Relaxed structures: amorphous Co87Hf13

A learned potential made each cell by melting and quenching, and DFT then relaxed it at 0 K.

A cell of the glass, with its volume free (Co86Hf13), relaxed in r2SCAN:
99
Lattice="10.6343 0 0 0 10.6343 0 0 0 10.6343" pbc="T T T"
Co 6.804 4.922 0.025
Co 5.408 7.071 0.018
Co 7.828 6.961 0.141
Co 2.315 1.399 0.72
Co 10.147 6.694 1.028
Co 8.548 0.76 1.074
Co 4.43 4.962 1.099
Co 2.106 5.757 1.077
Hf 4.579 10.103 1.079
Co 0.671 3.91 1.181
Co 3.491 7.617 1.186
Co 4.523 2.167 1.406
Co 1.912 9.811 1.401
Co 6.804 3.051 1.59
Co 10.143 9.202 1.747
Co 7.089 9.552 1.681
Hf 8.93 4.626 1.947
Hf 0.196 1.445 2.209
Co 6.458 5.686 2.227
Co 8.263 7.676 2.238
Co 1.326 7.65 2.329
Co 5.619 7.812 2.496
Co 6.458 0.994 2.599
Hf 2.661 3.482 2.828
Co 3.013 0.663 2.88
Co 0.801 5.454 2.99
Co 5.324 3.717 3.231
Co 3.532 6.079 3.191
Co 3.315 8.765 3.238
Co 8.418 2.12 3.258
Co 8.802 10.263 3.279
Co 5.257 9.992 3.739
Co 10.544 3.335 3.837
Co 9.928 7.675 3.839
Co 7.563 4.079 4.044
Co 7.67 6.547 4.141
Hf 1.027 9.757 4.051
Co 4.657 1.733 4.197
Co 7.258 8.832 4.46
Co 1.734 1.779 4.645
Co 5.592 5.498 4.624
Co 1.633 6.94 4.579
Co 4.763 7.718 4.72
Co 9.973 1.143 4.786
Hf 9.893 5.381 5.088
Co 3.324 0.041 5.201
Hf 7.205 0.816 5.236
Co 3.935 3.641 5.427
Co 1.731 4.402 5.37
Co 9.286 9.603 5.565
Co 3.473 6.01 5.71
Co 2.855 8.519 5.841
Co 8.572 3.019 5.926
Co 6.189 3.252 5.871
Co 6.529 7.282 6.133
Co 0.412 8.255 6.051
Co 5.405 9.542 6.088
Co 7.548 5.207 6.24
Co 0.184 2.697 6.283
Co 0.987 0.016 6.536
Co 8.931 7.323 6.486
Co 5.021 1.249 6.562
Co 5.334 5.227 6.943
Co 9.243 0.842 7.019
Hf 2.604 2.035 7.171
Hf 1.247 6.375 7.407
Co 3.567 10.202 7.534
Co 9.397 5.117 7.632
Hf 7.63 9.203 7.634
Co 3.11 4.725 7.711
Hf 4.607 7.624 7.827
Co 4.868 3.109 7.94
Co 7.008 1.695 8.016
Co 1.876 8.747 7.963
Co 0.853 3.813 8.178
Co 9.237 2.891 8.265
Co 7.111 4.055 8.284
Co 10.264 9.503 8.291
Co 7.202 6.477 8.45
Co 0.364 1.328 8.486
Co 5.605 10.461 8.58
Co 9.51 7.184 8.961
Co 5.013 5.224 9.222
Co 8.713 0.571 9.338
Co 2.088 0.086 9.384
Co 4.082 1.298 9.505
Co 3.072 6.447 9.657
Co 3.666 8.978 9.706
Co 0.653 5.421 9.806
Co 9.039 4.909 9.933
Co 6.535 8.944 10.034
Co 5.552 3.054 10.134
Hf 2.791 3.597 10.084
Co 7.982 2.772 10.236
Hf 1.086 8.125 10.257
Co 10.313 2.478 10.386
Co 8.938 9.044 10.413
Co 0.095 0.092 10.571
Co 6.457 0.932 10.609

A cell of the glass, with its volume free (Co88Hf13), relaxed in r2SCAN:
101
Lattice="10.7093 0 0 0 10.7093 0 0 0 10.7093" pbc="T T T"
Co 0.021 4.667 0.007
Co 7.193 1.895 0.105
Co 8.248 4.034 0.072
Co 6.192 10.528 0.145
Co 2.759 3.353 0.243
Co 1.679 9.587 0.377
Co 8.526 10.665 0.719
Co 4.726 1.667 0.931
Co 0.767 2.507 0.876
Co 10.025 8.61 0.921
Co 2.316 5.581 0.954
Hf 6.775 6.225 1.23
Co 0.065 0.268 1.322
Co 2.516 1.003 1.391
Co 4.387 4.398 1.482
Co 6.633 3.542 1.713
Co 0.212 6.446 1.664
Co 4.201 6.872 1.735
Co 2.016 7.87 1.738
Hf 4.182 9.527 1.673
Co 6.867 8.917 1.751
Hf 9.222 2.35 2.083
Co 9.028 4.991 2.103
Co 0.615 4.231 2.459
Co 8.952 7.368 2.575
Hf 6.719 0.706 2.693
Co 2.715 3.059 2.67
Co 9.015 9.779 2.889
Co 1.637 10.196 2.975
Co 3.965 0.586 3.292
Co 0.732 1.855 3.322
Co 4.983 2.712 3.26
Co 5.349 5.013 3.44
Co 0.498 8.161 3.509
Hf 2.56 5.907 3.659
Co 7.453 3.104 3.772
Co 5.163 7.292 3.789
Co 7.281 8.229 3.849
Co 3.063 8.595 3.856
Co 10.432 5.931 4.001
Co 5.545 9.681 4.13
Co 9.806 3.746 4.391
Hf 7.665 5.682 4.372
Co 10.523 10.63 4.365
Co 8.738 1.425 4.663
Co 1.425 3.834 4.805
Co 3.81 3.689 5.025
Hf 2.615 1.387 5.141
Co 5.552 1.357 5.092
Co 7.594 10.208 5.24
Hf 9.342 8.214 5.377
Co 6.204 3.601 5.518
Co 4.979 5.67 5.636
Co 3.926 9.821 5.647
Co 0.092 1.934 5.769
Co 0.931 6.575 5.882
Co 3.452 7.45 5.868
Hf 1.395 9.376 6.126
Co 8.494 3.494 6.277
Hf 6.21 7.928 6.336
Co 9.424 5.761 6.371
Co 2.713 5.214 6.478
Co 9.596 10.662 6.702
Co 7.398 1.467 6.762
Co 0.277 4.062 6.843
Co 5.8 10.529 6.833
Co 7.111 5.334 7.077
Co 2.354 2.96 7.153
Co 3.495 0.416 7.566
Hf 4.895 3.544 7.601
Co 1.117 1 7.694
Co 10.555 8.063 7.715
Co 8.084 9.145 7.679
Co 9.609 2.012 7.836
Co 2.118 7.316 7.827
Co 4.533 6.313 7.883
Co 4.046 8.723 7.936
Co 8.553 6.927 8.205
Co 0.15 5.855 8.395
Co 7.368 2.887 8.618
Co 9.14 4.385 8.606
Co 1.95 9.482 8.765
Co 5.99 9.572 8.832
Co 7.827 0.461 8.924
Co 6.414 7.269 8.899
Co 5.535 1.271 9.021
Co 0.723 3.089 9.074
Hf 2.48 5.089 9.083
Co 3.279 2.136 9.15
Co 6.827 5.119 9.345
Hf 10.16 10.028 9.332
Co 3.826 10.467 9.934
Co 1.485 0.937 9.97
Co 0.831 7.312 10.137
Co 3.137 7.741 10.125
Co 9.547 1.986 10.173
Co 5.428 3.478 10.245
Co 4.699 5.784 10.282
Co 7.884 8.66 10.252
Co 9.157 6.489 10.486
Co 5.325 8.192 10.608

A cell of the glass, with its volume free (Co86Hf13), relaxed in r2SCAN:
99
Lattice="10.6348 0 0 0 10.6348 0 0 0 10.6348" pbc="T T T"
Co 1.287 0.809 0.03
Co 1.624 7.191 0.035
Hf 9.84 5.357 0.208
Co 5.68 0.454 0.261
Co 5.809 3.36 0.256
Co 6.832 5.771 0.51
Co 3.749 1.828 0.554
Co 9.611 2.285 0.848
Co 4.09 6.58 0.77
Hf 3.484 9.541 0.767
Co 1.39 3.197 0.855
Co 8.125 7.602 0.985
Co 0.842 9.428 1.114
Hf 9.034 10.28 1.232
Co 7.855 3.672 1.465
Co 1.73 5.449 1.531
Co 6.485 9.438 1.674
Co 7.205 1.445 1.806
Co 3.652 4.062 1.758
Co 10.323 7.266 2.008
Co 2.107 7.809 2.243
Co 0.522 1.011 2.272
Co 5.764 4.838 2.293
Co 5.209 2.423 2.401
Co 2.559 1.87 2.463
Co 6.071 7.133 2.505
Co 4.853 0.213 2.717
Co 8.012 5.789 2.822
Co 4.264 8.476 2.949
Hf 10.173 4.156 3.017
Co 3.77 6.128 3.094
Co 8.259 8.355 3.14
Co 9.252 1.722 3.282
Co 2.399 10.28 3.269
Co 2.13 4.047 3.532
Co 7.687 0.066 3.617
Co 1.144 6.349 3.725
Hf 10.628 9.384 3.798
Co 4.422 3.882 4.039
Hf 7.189 3.252 4.104
Co 6.179 9.117 4.071
Co 9.614 6.827 4.315
Co 3.62 1.741 4.408
Co 2.556 8.113 4.575
Co 5.821 1.14 4.771
Co 5.789 5.548 4.764
Co 4.081 10.002 4.921
Hf 0.955 1.633 4.96
Co 7.226 7.23 4.976
Co 2.997 5.85 5.219
Co 8.488 5.098 5.269
Co 9.59 3.079 5.438
Co 0.646 4.69 5.351
Co 4.775 7.69 5.386
Co 8.469 0.967 5.561
Co 8.558 9.068 5.611
Co 2.851 3.59 5.77
Co 1.856 9.87 5.975
Co 5.311 3.457 6.121
Hf 0.527 7.496 6.222
Co 6.258 9.977 6.18
Co 10.323 10.244 6.692
Co 8.704 6.962 6.792
Hf 3.578 1.291 6.934
Co 7.721 3.13 6.945
Co 4.595 5.718 6.965
Co 2.94 7.568 7.02
Co 6.263 1.463 7.144
Co 6.999 5.366 7.123
Co 1.868 5.402 7.246
Co 4.124 9.456 7.245
Co 1.152 3.107 7.294
Co 9.612 1.809 7.496
Hf 6.381 7.908 7.71
Co 8.036 10.455 7.673
Hf 9.723 4.671 7.751
Co 3.514 3.89 7.949
Co 1.189 0.89 7.97
Co 9.364 8.617 8.162
Co 5.838 3.733 8.379
Co 0.283 6.727 8.662
Co 5.711 10.35 8.689
Hf 1.493 9.108 8.813
Co 4.837 1.94 9.137
Co 3.061 6.259 9.061
Co 8.2 6.725 9.235
Co 3.36 0.179 9.281
Co 2.37 2.404 9.338
Co 5.481 5.858 9.26
Co 4.079 8.265 9.281
Co 9.93 0.094 9.366
Co 10.537 2.643 9.467
Co 7.754 4.312 9.529
Co 1.364 4.612 9.467
Hf 7.715 1.693 9.582
Co 7.721 9.34 9.801
Co 3.715 4.268 10.2
Co 9.989 8.189 10.361
Co 5.962 7.993 10.563

A cell of the glass, with its volume free (Co88Hf13), relaxed in r2SCAN:
101
Lattice="10.7064 0 0 0 10.7064 0 0 0 10.7064" pbc="T T T"
Co 2.26 9.367 0.02
Co 7.042 5.242 0.122
Co 8.965 6.605 0.304
Co 2.973 4.729 0.426
Co 0.181 7.897 0.539
Hf 9.306 3.63 0.554
Hf 8.515 9.348 0.551
Co 4.335 10.502 0.828
Co 2.969 2.452 0.991
Co 6.86 3.051 1.174
Co 0.224 10.207 1.236
Co 4.078 7.721 1.255
Co 6.685 0.561 1.356
Co 0.464 1.907 1.406
Co 8.938 1.169 1.476
Co 6.043 8.981 1.733
Co 1.196 4.075 1.829
Co 7.407 7.116 1.923
Hf 5.332 5.417 2.028
Co 4.932 2.139 2.078
Co 1.768 8.194 2.175
Hf 2.42 0.299 2.441
Hf 10.435 6.047 2.498
Co 2.572 6.074 2.503
Co 7.965 4.618 2.765
Co 9.999 8.68 2.831
Co 3.314 3.886 3.021
Co 4.086 9.026 3.094
Co 5.298 0.19 3.249
Co 7.56 1.964 3.176
Co 10.322 0.569 3.327
Co 9.834 3.105 3.398
Co 1.394 2.491 3.477
Hf 7.729 9.913 3.604
Co 5.762 3.458 3.824
Co 8.535 7.16 3.814
Co 5.881 7.577 3.823
Co 1.221 9.431 3.996
Co 3.605 1.865 4.177
Co 4.457 5.387 4.477
Co 6.863 5.557 4.724
Hf 2.98 7.542 4.756
Hf 1.343 4.709 4.856
Co 9.319 5.203 4.877
Co 3.419 10.373 4.913
Co 7.914 3.324 5.045
Co 0.051 7.404 4.99
Co 9.012 1.262 5.164
Co 9.903 9.731 5.224
Co 5.752 9.359 5.367
Hf 5.872 1.336 5.493
Hf 1.266 1.07 5.588
Co 3.916 3.412 5.74
Co 5.285 7.028 6.134
Hf 7.935 7.737 6.099
Co 10.239 3.074 6.228
Co 1.489 9.09 6.281
Co 6.055 4.006 6.41
Co 7.822 10.289 6.435
Co 3.416 5.581 6.49
Co 1.445 6.683 6.892
Co 9.846 6.239 6.967
Co 3.414 1.428 7.092
Co 8.399 4.4 7.05
Co 7.781 1.995 7.241
Co 2.124 3.629 7.165
Hf 3.999 9.456 7.188
Co 9.935 0.561 7.324
Co 10.169 8.712 7.36
Co 6.07 0.218 7.951
Co 5.357 2.383 8.104
Co 3.92 7.043 8.145
Co 6.378 8.548 8.055
Co 0.947 2.012 8.168
Co 4.351 4.436 8.202
Co 0.221 4.515 8.177
Co 1.627 10.546 8.228
Hf 6.497 5.914 8.274
Co 1.93 8.257 8.573
Co 9.442 2.798 8.671
Co 8.388 10.15 8.679
Co 2.285 5.351 8.908
Co 8.542 7.771 8.899
Co 0.066 6.943 9.037
Co 7.169 3.445 9.199
Co 8.945 5.285 9.157
Co 3.857 0.317 9.272
Co 3.148 2.691 9.277
Co 10.676 9.496 9.54
Co 4.333 8.602 9.819
Co 10.151 1.008 10.013
Co 7.774 1.311 9.964
Co 6.192 9.98 10.053
Co 1.042 3.245 10.153
Co 4.611 6.133 10.165
Co 1.788 0.887 10.37
Co 5.454 1.624 10.352
Co 5.039 3.858 10.406
Co 6.485 7.581 10.464
Co 2.3 7.009 10.608
Co 0.521 5.438 10.695
